Relaxed crystal structures

Cs4Au2O (I4/mmm), relaxed in r2SCAN+rVV10:
{"group": "I4/mmm", "cell": {"a": 5.705, "c": 17.632}, "sites": [["Cs", "4c", 0, 0.5, 0], ["Cs", "4e", 0, 0, 0.1561], ["Au", "4e", 0, 0, 0.3623], ["O", "2a", 0, 0, 0]]}

Cs4Pt2O (C2/m), relaxed in r2SCAN+rVV10:
{"group": "C2/m", "cell": {"a": 12.41, "b": 5.775, "c": 9.356, "beta": 144.06}, "sites": [["Cs", "4i", 0.1006, 0, 0.4002], ["Cs", "4i", 0.6226, 0, -0.0273], ["Pt", "4i", 0.6774, 0, 0.6799], ["O", "2a", 0, 0, 0]]}

Ba4Bi2O (I-42d), relaxed in r2SCAN+rVV10:
{"group": "I-42d", "cell": {"a": 9.722, "c": 11.604}, "sites": [["Ba", "16e", 0.0635, 0.2483, 0.9186], ["Bi", "8d", 0.3788, 0.25, 0.125], ["O", "4a", 0, 0, 0]]}

Cs4Au2O (I-42m), relaxed in r2SCAN+rVV10:
{"group": "I-42m", "cell": {"a": 8.554, "c": 7.247}, "sites": [["Cs", "8i", 0.1751, 0.1751, 0.2207], ["Au", "4c", 0, 0.5, 0], ["O", "2a", 0, 0, 0]]}

Cs4Au2O (Pmma), relaxed in r2SCAN+rVV10:
{"group": "Pmma", "cell": {"a": 6.893, "b": 7.408, "c": 10.318}, "sites": [["Cs", "2e", 0.25, 0, 0.2413], ["Cs", "4k", 0.25, 0.2446, 0.9103], ["Cs", "2f", 0.25, 0.5, 0.5874], ["Au", "2f", 0.25, 0.5, 0.2441], ["Au", "2e", 0.25, 0, 0.5968], ["O", "2a", 0, 0, 0]]}
